Relaxed point defects in ZnIn2SnP4 (I-4)

Each is one defect in a periodic cell, named by the atoms that it adds and removes. Nearby atoms may have rearranged, and its site needn't be the most stable one. Unless it was free, the lattice is the bulk crystal's, which may come from another functional.

Zn in place of one In atom (In11P24Sn6Zn7, charge -1), relaxed in r2SCAN+rVV10:
48
Lattice="2.8828 -8.6483 -5.7455 2.8828 8.6483 -5.7455 8.6483 -2.8828 5.7455" pbc="T T T"
In 5.796 -2.848 -8.569
Sn 8.614 -0.023 -8.576
In 5.744 2.845 -8.565
P 4.236 -4.264 -7.109
P 7.214 -1.409 -7.02
P 4.317 1.416 -7.018
Zn 8.619 -2.855 -5.77
Zn 5.763 0.001 -5.753
Zn 2.903 2.86 -5.778
In 5.765 -5.775 -5.742
Zn 2.915 -2.851 -5.713
In 11.536 0.006 -5.731
Zn 8.607 2.846 -5.728
In 5.761 5.756 -5.745
P 4.358 -1.445 -4.469
P 7.166 1.448 -4.472
P 4.264 -7.298 -4.358
P 7.266 -4.234 -4.375
P 13.035 -4.236 -4.36
P 10.043 -1.541 -4.362
P 4.245 4.243 -4.362
In 8.645 -5.763 -2.869
Sn 5.741 -2.851 -2.917
In 2.922 -0.026 -2.925
In 8.605 0.022 -2.93
Sn 5.78 2.85 -2.92
In 8.641 5.758 -2.871
Sn 11.568 -2.856 -2.833
P 10.178 -10.144 -1.375
P 7.12 -7.152 -1.367
P 4.422 -4.368 -1.384
P 10.184 -4.384 -1.371
P 1.367 -1.376 -1.388
P 7.112 -1.384 -1.384
P 4.409 1.384 -1.386
P 10.164 1.373 -1.394
P 7.099 4.372 -1.38
In 8.636 -2.888 -0.012
Zn 0.005 -0.003 0.001
Zn 5.756 -0.004 -0.003
In 8.653 2.888 0.001
P 10.172 -7.12 1.391
P 7.133 -4.428 1.367
P 4.366 -1.35 1.388
P 10.144 -1.358 1.362
P 7.147 1.35 1.373
Sn 8.649 -5.768 2.87
Sn 8.659 0 2.87

Sn in place of one P atom (In12P23Sn7Zn6, charge -1), loosely relaxed in r2SCAN+rVV10:
48
Lattice="2.8828 -8.6483 -5.7455 2.8828 8.6483 -5.7455 8.6483 -2.8828 5.7455" pbc="T T T"
In 5.789 -2.845 -8.647
Sn 8.697 -0.019 -8.564
In 5.723 2.951 -8.526
P 4.258 -4.204 -7.152
P 7.324 -1.539 -7.082
P 4.203 1.5 -7.056
In 5.853 -5.672 -5.788
In 5.786 -0.011 -5.756
Zn 2.902 -2.868 -5.738
Zn 8.693 -2.883 -5.723
Sn 4.16 -7.327 -4.479
P 12.973 -4.279 -4.402
P 4.281 -1.52 -4.356
P 10.072 -1.523 -4.363
P 7.299 1.527 -4.401
P 4.266 4.238 -4.388
P 7.331 -4.198 -4.34
Sn 5.776 -2.887 -2.862
Sn 11.553 -2.883 -2.864
In 2.889 0.016 -2.855
In 8.66 -0.005 -2.882
Sn 5.795 2.881 -2.916
In 8.643 -5.782 -2.84
P 10.12 -10.156 -1.441
P 10.187 -4.373 -1.365
P 1.326 -1.412 -1.424
P 7.128 -1.372 -1.371
P 4.458 1.413 -1.406
P 10.174 1.388 -1.38
P 7.127 4.375 -1.388
P 7.172 -7.175 -1.311
P 4.416 -4.335 -1.321
Zn 11.359 5.621 -0.169
In 8.713 -8.651 0.035
Zn 5.786 -5.766 -0.027
In 8.653 -2.876 0.001
In 2.865 -2.842 0.009
Zn 5.745 -0.013 -0.003
Zn 11.497 0.002 0.024
In 8.597 2.837 0.001
P 7.144 -4.413 1.35
P 10.158 -7.085 1.389
P 4.384 -1.367 1.376
P 10.132 -1.346 1.396
P 7.115 1.325 1.39
Sn 8.633 -5.775 2.827
In 5.743 -2.898 2.818
Sn 8.65 0.015 2.893

Sn in place of one Zn atom (In12P24Sn7Zn5, charge +2), relaxed in r2SCAN+rVV10:
48
Lattice="2.8828 -8.6483 -5.7455 2.8828 8.6483 -5.7455 8.6483 -2.8828 5.7455" pbc="T T T"
Sn 5.764 0.003 -11.487
In 5.82 -2.924 -8.571
Sn 8.689 -0.045 -8.569
In 5.707 2.938 -8.562
P 4.226 -4.258 -7.104
P 7.296 -1.499 -7.094
P 4.236 1.498 -7.098
In 5.817 -5.719 -5.791
Zn 8.632 2.871 -5.758
Zn 8.643 -2.892 -5.734
In 5.767 0 -5.732
In 11.483 0.041 -5.692
In 5.803 5.721 -5.696
P 7.268 -4.228 -4.36
P 4.266 -1.538 -4.38
P 10.016 -1.534 -4.374
P 7.268 1.53 -4.38
P 4.258 4.221 -4.373
P 4.335 -7.209 -4.287
P 12.951 -4.319 -4.299
In 8.651 -5.76 -2.879
Sn 5.765 -2.874 -2.875
In 8.624 -0.008 -2.878
In 2.936 0.054 -2.929
Sn 5.774 2.872 -2.887
Sn 11.471 2.851 -2.919
In 8.602 5.704 -2.921
Sn 11.485 -2.836 -2.831
P 10.098 -10.073 -1.456
P 1.428 -1.448 -1.452
P 7.122 -7.134 -1.375
P 4.422 -4.377 -1.375
P 10.173 -4.386 -1.373
P 7.112 -1.386 -1.371
P 4.425 1.385 -1.373
P 10.173 1.368 -1.383
P 7.098 4.385 -1.372
In 8.596 2.833 -0.063
Zn 11.528 -5.744 -0.003
In 8.642 -2.882 -0.018
Zn 5.773 -0.007 -0.014
Zn 11.528 0.006 -0.008
P 7.138 -4.415 1.34
P 10.148 -1.353 1.347
P 10.151 -7.1 1.364
P 4.389 -1.341 1.366
P 7.13 1.345 1.371
Sn 8.699 0.042 2.819

Sn in place of one Zn atom (In12P24Sn7Zn5, charge +1, atomic moments summing to 0.6 μB), relaxed in r2SCAN+rVV10:
48
Lattice="2.8828 -8.6483 -5.7455 2.8828 8.6483 -5.7455 8.6483 -2.8828 5.7455" pbc="T T T"
Sn 8.718 -0.026 -8.557
In 5.743 2.916 -8.562
In 5.807 -2.951 -8.54
P 4.219 -4.288 -7.08
P 7.312 -1.499 -7.101
P 4.237 1.496 -7.099
In 5.815 -5.734 -5.753
Zn 8.639 2.874 -5.752
Zn 2.882 -2.868 -5.743
Zn 8.659 -2.878 -5.732
Sn 14.362 -2.877 -5.735
In 5.78 -0.002 -5.744
In 11.523 0.025 -5.716
In 5.775 5.732 -5.726
P 7.286 -4.213 -4.358
P 4.279 -1.534 -4.391
P 10.046 -1.534 -4.369
P 7.274 1.528 -4.377
P 4.256 4.222 -4.374
P 4.385 -7.212 -4.246
P 12.905 -4.396 -4.216
In 8.585 5.739 -2.953
In 8.65 -5.759 -2.869
Sn 5.763 -2.878 -2.875
In 2.924 0.043 -2.936
In 8.643 -0.01 -2.878
Sn 11.505 2.844 -2.928
Sn 5.772 2.874 -2.886
Sn 11.481 -2.872 -2.808
P 10.058 -10.019 -1.551
P 1.445 -1.466 -1.49
P 4.428 -4.376 -1.362
P 7.113 -1.381 -1.376
P 4.411 1.39 -1.384
P 10.179 1.382 -1.385
P 7.102 4.403 -1.393
P 7.143 -7.131 -1.342
P 10.149 -4.384 -1.335
In 8.595 2.857 -0.064
In 8.621 -2.875 0.007
Zn 5.758 -0.005 -0.025
Zn 11.526 0.004 -0.01
P 4.356 -1.336 1.33
P 10.136 -1.339 1.349
P 7.105 1.376 1.331
P 10.178 -7.135 1.361
P 7.134 -4.422 1.357
Sn 8.663 0.078 2.795

Sn in place of one In atom (In11P24Sn7Zn6, charge -1), relaxed in r2SCAN+rVV10:
48
Lattice="2.8828 -8.6483 -5.7455 2.8828 8.6483 -5.7455 8.6483 -2.8828 5.7455" pbc="T T T"
Sn 5.501 2.648 -8.86
In 5.774 -2.868 -8.576
P 4.234 -4.28 -7.101
P 7.341 -1.474 -7.122
P 4.154 1.433 -6.908
In 5.836 -5.771 -5.775
Zn 2.905 -2.819 -5.78
Zn 2.94 -8.627 -5.711
Zn 8.677 -2.847 -5.721
In 5.825 -0.009 -5.691
P 4.464 -7.368 -4.414
P 7.288 -4.226 -4.381
P 4.298 -1.538 -4.372
P 7.326 1.536 -4.357
P 13.061 -4.201 -4.332
P 10.056 -1.481 -4.345
P 4.268 4.262 -4.341
Sn 5.875 -8.692 -2.918
In 8.649 -5.777 -2.893
Sn 5.707 -2.979 -2.879
In 2.894 0.002 -2.908
Sn 5.791 2.88 -2.891
Sn 11.532 -2.86 -2.832
In 8.646 -0.009 -2.826
In 8.644 5.771 -2.827
P 4.252 -4.535 -1.512
P 7.132 -7.151 -1.386
P 10.157 -4.379 -1.392
P 1.354 -1.357 -1.379
P 7.088 -1.438 -1.39
P 4.445 1.372 -1.41
P 10.189 1.426 -1.367
P 10.163 -10.131 -1.295
P 7.118 4.375 -1.338
Zn 5.717 -5.753 -0.073
In 2.879 -2.934 -0.064
In 8.639 -2.894 0.01
Zn 5.772 -0.027 -0.012
In 8.669 2.903 0.044
In 8.672 -8.564 0.06
Zn 11.495 0.053 0.066
P 7.056 -4.364 1.346
P 4.426 -1.438 1.336
P 10.08 -6.898 1.355
P 10.123 -1.345 1.386
P 7.15 1.339 1.369
Sn 8.59 -5.655 2.842
Sn 8.612 -0.025 2.9

In in place of one P atom (In13P23Sn6Zn6, charge -2), loosely relaxed in r2SCAN+rVV10:
48
Lattice="2.8828 -8.6483 -5.7455 2.8828 8.6483 -5.7455 8.6483 -2.8828 5.7455" pbc="T T T"
In 5.799 -2.836 -8.642
In 5.769 2.911 -8.555
P 4.269 -4.192 -7.154
P 7.34 -1.543 -7.075
P 4.203 1.505 -7.042
In 5.792 -0.019 -5.76
In 5.822 -5.688 -5.729
Zn 2.909 -2.865 -5.733
Zn 8.703 -2.882 -5.716
In 4.105 -7.362 -4.545
P 12.962 -4.291 -4.407
P 10.093 -1.521 -4.361
P 7.316 1.525 -4.413
P 4.273 4.243 -4.389
P 7.347 -4.189 -4.328
P 4.282 -1.51 -4.339
Sn 5.768 -8.621 -2.856
Sn 5.78 -2.891 -2.854
Sn 11.567 -2.881 -2.855
In 8.672 -0.004 -2.886
Sn 5.805 2.874 -2.922
In 8.633 -5.787 -2.824
In 2.888 0.03 -2.83
P 10.11 -10.173 -1.456
P 10.191 -4.37 -1.36
P 1.308 -1.408 -1.425
P 7.135 -1.364 -1.371
P 4.459 1.438 -1.4
P 10.178 1.395 -1.381
P 7.133 4.373 -1.392
P 7.177 -7.195 -1.303
P 4.413 -4.328 -1.314
Zn 11.326 5.597 -0.187
In 8.741 -8.649 0.035
Zn 5.802 -5.764 -0.043
In 8.656 -2.871 0.006
In 2.864 -2.827 0.004
Zn 5.727 -0.019 -0.008
Zn 11.494 0.004 0.031
In 8.583 2.825 0.01
P 7.142 -4.411 1.344
P 10.172 -7.087 1.394
P 4.372 -1.363 1.378
P 10.127 -1.337 1.408
P 7.098 1.314 1.398
Sn 8.645 -5.775 2.81
In 5.731 -2.891 2.798
Sn 8.644 0.022 2.911

In in place of one P atom (In13P23Sn6Zn6, charge -1, atomic moments summing to 0.5 μB), loosely relaxed in r2SCAN+rVV10:
48
Lattice="2.8828 -8.6483 -5.7455 2.8828 8.6483 -5.7455 8.6483 -2.8828 5.7455" pbc="T T T"
In 5.83 -2.833 -8.632
Sn 8.66 0.001 -8.579
In 5.615 2.903 -8.511
P 4.267 -4.183 -7.173
P 7.351 -1.55 -7.053
P 4.166 1.475 -6.99
In 5.84 -5.727 -5.859
Zn 2.908 -2.876 -5.736
Zn 8.688 -2.913 -5.695
In 5.803 -0.029 -5.74
In 4.115 -7.281 -4.492
P 7.3 -4.25 -4.355
P 13.012 -4.245 -4.378
P 4.284 -1.531 -4.353
P 7.328 1.52 -4.409
P 4.293 4.245 -4.378
P 10.076 -1.54 -4.346
Sn 5.767 -2.921 -2.872
In 2.91 0.029 -2.869
In 8.667 -0.01 -2.872
Sn 5.837 2.883 -2.925
In 8.636 -5.797 -2.845
Sn 11.546 -2.887 -2.833
P 10.108 -10.107 -1.443
P 4.397 -4.382 -1.353
P 10.181 -4.396 -1.362
P 1.355 -1.385 -1.405
P 7.127 -1.397 -1.383
P 4.501 1.406 -1.438
P 10.186 1.396 -1.373
P 7.145 4.387 -1.381
P 7.175 -7.188 -1.318
Zn 11.284 5.61 -0.246
Zn 5.801 -5.77 -0.041
In 2.898 -2.854 0.007
In 8.658 -2.881 -0.001
Zn 5.764 -0.022 -0.015
In 8.624 2.859 0.005
In 8.7 -8.631 0.067
Zn 11.49 0.026 0.061
P 7.129 -4.395 1.349
P 10.143 -7.056 1.412
P 4.386 -1.347 1.368
P 10.123 -1.341 1.403
P 7.128 1.34 1.37
Sn 8.621 -5.737 2.843
In 5.734 -2.871 2.815
Sn 8.654 0.043 2.884

In in place of one Zn atom (In13P24Sn6Zn5, charge +1), loosely relaxed in r2SCAN+rVV10:
48
Lattice="2.8828 -8.6483 -5.7455 2.8828 8.6483 -5.7455 8.6483 -2.8828 5.7455" pbc="T T T"
In 5.79 -2.917 -8.578
Sn 8.684 -0.019 -8.581
In 5.736 2.922 -8.57
P 4.227 -4.273 -7.098
P 7.301 -1.499 -7.11
P 4.235 1.496 -7.104
In 5.805 -5.74 -5.764
Zn 8.64 2.878 -5.755
In 2.881 -8.645 -5.742
Zn 8.65 -2.881 -5.74
In 5.777 0.001 -5.744
In 11.508 0.023 -5.718
In 5.778 5.738 -5.723
P 7.277 -4.223 -4.368
P 4.278 -1.536 -4.39
P 10.028 -1.532 -4.372
P 7.27 1.534 -4.378
P 4.254 4.227 -4.375
P 4.341 -7.211 -4.279
P 12.947 -4.32 -4.291
In 8.65 -5.761 -2.874
Sn 5.768 -2.879 -2.876
In 2.922 0.029 -2.924
In 8.636 -0.004 -2.877
Sn 5.767 2.878 -2.885
Sn 11.502 2.857 -2.912
In 8.605 5.736 -2.919
Sn 11.494 -2.865 -2.837
P 10.093 -10.075 -1.468
P 1.429 -1.451 -1.465
P 7.127 -7.136 -1.361
P 4.423 -4.372 -1.364
P 10.163 -4.383 -1.356
P 7.113 -1.381 -1.372
P 4.418 1.383 -1.379
P 10.174 1.38 -1.38
P 7.104 4.389 -1.378
Zn 11.528 -5.755 0
In 8.631 -2.882 -0.002
Zn 5.762 -0.008 -0.01
Zn 11.525 0.002 -0.009
In 8.607 2.855 -0.041
P 10.154 -7.119 1.364
P 7.135 -4.418 1.358
P 10.143 -1.351 1.353
P 4.368 -1.343 1.355
P 7.127 1.351 1.362
Sn 8.67 0.032 2.831

Sn in place of one In atom (In31P64Sn17Zn16, charge +1), relaxed in r2SCAN+rVV10:
128
Lattice="0 -11.531 -11.4909 -11.531 0 -11.4909 11.531 0 -11.4909" pbc="T T T"
P -1.526 -10.027 -30.093
Zn -2.893 -8.637 -28.696
P -4.28 -10 -27.354
P 1.492 -10.012 -27.356
P -1.496 -7.283 -27.354
In -2.901 -11.5 -25.841
Sn -0.028 -8.636 -25.84
P -7.115 -10.153 -24.355
P 4.416 -10.148 -24.357
P -4.417 -7.141 -24.351
P 1.353 -7.15 -24.358
P -1.344 -4.387 -24.355
P -1.352 -10.151 -24.342
Zn -5.766 -11.528 -22.973
Zn -0.001 -11.528 -22.963
Zn 5.768 -11.529 -22.973
In 2.883 -8.651 -22.984
In -2.89 -8.64 -22.977
Zn -5.765 -5.763 -22.972
Zn 0.001 -5.766 -22.975
Zn 5.766 -5.763 -22.975
P -10.144 -10.175 -21.618
P -4.379 -10.178 -21.603
P 1.389 -10.175 -21.605
P 7.16 -10.17 -21.604
P -7.15 -7.119 -21.607
P -1.383 -7.119 -21.604
P 4.38 -7.118 -21.61
P -4.377 -4.409 -21.607
P 1.393 -4.409 -21.607
P -1.381 -1.353 -21.618
Sn -8.634 -11.504 -20.121
Sn -2.878 -11.527 -20.104
In 0 -8.65 -20.107
In -5.757 -8.639 -20.113
In 5.76 -8.648 -20.109
Sn -2.887 -5.769 -20.109
Sn 2.884 -5.769 -20.106
In -0.024 -2.901 -20.125
Sn -2.892 -0.025 -20.121
P -7.288 -10.027 -18.607
P -1.533 -10.025 -18.605
P 4.228 -10.023 -18.609
P -9.998 -7.257 -18.607
P -4.228 -7.269 -18.603
P 1.536 -7.27 -18.609
P 7.303 -7.272 -18.612
P -7.301 -4.257 -18.603
P -1.532 -4.269 -18.606
P 4.231 -4.257 -18.611
P -4.241 -1.499 -18.608
P 1.53 -1.501 -18.603
Zn -8.641 -8.642 -17.255
Zn -2.887 -2.883 -17.255
In 0.001 -11.53 -17.244
In 5.752 -11.528 -17.244
Zn -2.879 -8.648 -17.228
Zn 2.88 -8.648 -17.228
In -5.765 -5.763 -17.248
In 0 -5.777 -17.243
In 5.768 -5.765 -17.234
Zn 2.898 -2.895 -17.205
Sn 0.003 0.001 -17.245
P -4.266 -10 -15.86
P 1.497 -10.003 -15.863
P -7.267 -7.299 -15.863
P -1.496 -7.295 -15.859
P 4.269 -7.295 -15.864
P -10.032 -4.234 -15.86
P -4.26 -4.228 -15.863
P 1.5 -4.247 -15.864
P 7.267 -4.234 -15.864
P -7.263 -1.529 -15.861
P -1.488 -1.515 -15.865
P 4.284 -1.53 -15.863
In 2.881 -11.529 -14.368
Sn -5.762 -8.646 -14.364
Sn 0.004 -8.649 -14.364
Sn 5.761 -8.641 -14.355
In -8.647 -5.761 -14.368
In -2.882 -5.767 -14.368
In 2.891 -5.771 -14.358
In 8.644 -5.758 -14.358
Sn -5.766 -2.882 -14.364
Sn 5.775 -2.888 -14.355
In 2.904 -0.029 -14.351
Sn 0.033 -2.893 -14.349
P -1.348 -10.149 -12.866
P -4.417 -7.14 -12.863
P 1.346 -7.14 -12.864
P -7.112 -4.386 -12.864
P -1.351 -4.376 -12.869
P 4.418 -4.385 -12.86
P -10.181 -1.378 -12.865
P -4.415 -1.379 -12.864
P 7.117 -1.374 -12.862
P 1.352 -1.375 -12.85
Zn 0.002 -11.528 -11.498
In -2.88 -8.646 -11.507
In 2.889 -8.639 -11.507
Zn 0.001 -5.76 -11.485
In -8.649 -2.881 -11.507
In -2.881 -2.878 -11.492
In 2.892 -2.886 -11.486
In 8.646 -2.888 -11.506
P -1.388 -7.12 -10.116
P -4.377 -4.412 -10.118
P 1.387 -4.409 -10.114
P -7.156 -1.359 -10.113
P -1.386 -1.353 -10.114
P 4.382 -1.349 -10.112
In 0.029 -8.628 -8.635
Sn -2.88 -5.762 -8.616
Sn 2.891 -5.759 -8.619
In -5.757 -2.882 -8.619
In 0.003 -2.879 -8.617
In 5.76 -2.889 -8.622
Sn 2.881 -0.001 -8.613
P -1.536 -4.258 -7.119
P -4.227 -1.504 -7.119
P 1.533 -1.502 -7.116
In 0.001 -5.751 -5.753
In -5.75 0 -5.752
Zn -2.879 -2.879 -5.738
Zn 2.88 -2.878 -5.737
P -1.494 -1.527 -4.372
Sn -0.001 -2.88 -2.873
In -2.879 -0.001 -2.876

In in place of one Sn atom (In33P64Sn15Zn16, charge -1), relaxed in r2SCAN+rVV10:
128
Lattice="0 -11.531 -11.4909 -11.531 0 -11.4909 11.531 0 -11.4909" pbc="T T T"
Sn -2.879 -11.529 -31.595
In -0.002 -8.651 -31.589
P -1.54 -10.028 -30.091
In 0.023 -11.515 -28.719
Zn 2.881 -8.674 -28.72
P -4.265 -10.006 -27.355
P 1.504 -10.004 -27.365
P -1.509 -7.298 -27.364
In 2.863 -11.514 -25.881
In -0.002 -8.651 -25.853
Sn 5.753 -8.652 -25.852
Sn -5.757 -8.65 -25.853
In -2.867 -5.786 -25.88
Sn 0.002 -2.898 -25.853
In -2.868 -11.52 -25.835
In 2.865 -5.783 -25.832
P -7.115 -10.153 -24.356
P 4.403 -10.151 -24.354
P -4.408 -7.149 -24.354
P -1.347 -4.399 -24.353
P -1.353 -10.169 -24.348
P 1.347 -7.134 -24.347
Zn 5.754 -11.529 -22.981
In -2.868 -8.679 -23.008
In 2.863 -8.623 -23.006
Zn -5.761 -5.772 -22.981
Zn 0.024 -5.771 -22.975
Zn 5.76 -5.765 -22.975
Zn 0 -0.005 -22.973
P -10.146 -10.177 -21.606
P -4.382 -10.179 -21.606
P 1.384 -10.181 -21.618
P 7.148 -10.183 -21.608
P -7.151 -7.12 -21.608
P -1.388 -7.123 -21.618
P 4.379 -7.123 -21.605
P -4.379 -4.414 -21.61
P 1.384 -4.403 -21.596
P -1.392 -1.359 -21.61
Sn 2.875 -11.528 -20.114
In -5.761 -8.655 -20.116
In -0.001 -8.651 -20.123
In 5.759 -8.648 -20.115
Sn -8.655 -5.774 -20.104
Sn -2.879 -5.774 -20.114
Sn 2.885 -5.765 -20.109
Sn 8.646 -5.767 -20.106
In 0.001 -2.879 -20.107
In 5.764 -2.885 -20.109
Sn 2.882 -0.004 -20.106
P -7.293 -10.027 -18.619
P -1.535 -10.029 -18.61
P 4.229 -10.032 -18.609
P -9.997 -7.271 -18.6
P -4.235 -7.269 -18.61
P 1.53 -7.27 -18.612
P 7.287 -7.272 -18.62
P -7.301 -4.265 -18.61
P -1.54 -4.261 -18.61
P 4.229 -4.261 -18.604
P -4.236 -1.505 -18.61
P 1.529 -1.505 -18.611
In 5.766 -11.529 -17.237
Zn -2.887 -8.652 -17.232
Zn 2.882 -8.648 -17.232
Zn 8.644 -8.625 -17.228
In -5.772 -5.773 -17.237
In -0.001 -5.763 -17.247
In 5.769 -5.764 -17.243
In 11.502 -5.786 -17.227
Zn -8.654 -2.893 -17.227
Zn -2.883 -2.878 -17.227
Zn 2.88 -2.878 -17.228
Zn 8.646 -2.889 -17.228
In 5.757 -0.004 -17.243
P -4.274 -10.006 -15.86
P 1.495 -10.005 -15.864
P -7.271 -7.297 -15.863
P -1.498 -7.296 -15.865
P 4.27 -7.295 -15.861
P -10.037 -4.251 -15.865
P -4.272 -4.238 -15.865
P 1.493 -4.237 -15.861
P 7.26 -4.238 -15.856
P -7.264 -1.534 -15.865
P -1.497 -1.522 -15.866
P 4.268 -1.531 -15.856
Sn -0.001 -8.651 -14.362
In -2.886 -5.766 -14.366
In 2.883 -5.765 -14.365
Sn -5.767 -2.886 -14.36
Sn -0.004 -2.873 -14.363
Sn 5.764 -2.885 -14.369
In 8.645 -0.004 -14.365
P -1.35 -10.154 -12.862
P -4.42 -7.146 -12.864
P 1.346 -7.145 -12.862
P -7.113 -4.386 -12.868
P -1.353 -4.385 -12.866
P 4.418 -4.388 -12.862
P -10.183 -1.384 -12.864
P -4.423 -1.383 -12.868
P 1.343 -1.371 -12.862
P 7.108 -1.381 -12.862
In 2.884 -8.65 -11.496
In -2.887 -8.649 -11.496
Zn -0.005 -5.763 -11.483
In -8.648 -2.89 -11.496
In -2.888 -2.88 -11.497
In 2.876 -2.879 -11.509
In 8.651 -2.891 -11.509
Zn -5.765 -0.004 -11.484
Zn -0.03 0 -11.485
P -1.387 -7.124 -10.116
P -4.381 -4.413 -10.117
P 1.388 -4.411 -10.118
P -7.153 -1.357 -10.117
P -1.388 -1.367 -10.106
P 4.375 -1.358 -10.118
In -0.005 -2.891 -8.615
In 5.764 -2.886 -8.622
Sn -2.887 -0.005 -8.618
P -1.535 -4.263 -7.119
P -4.234 -1.507 -7.114
P 1.535 -1.508 -7.119
In -0.003 -0.006 -5.755
P -1.496 -1.533 -4.369
In 2.883 -0.004 -2.875
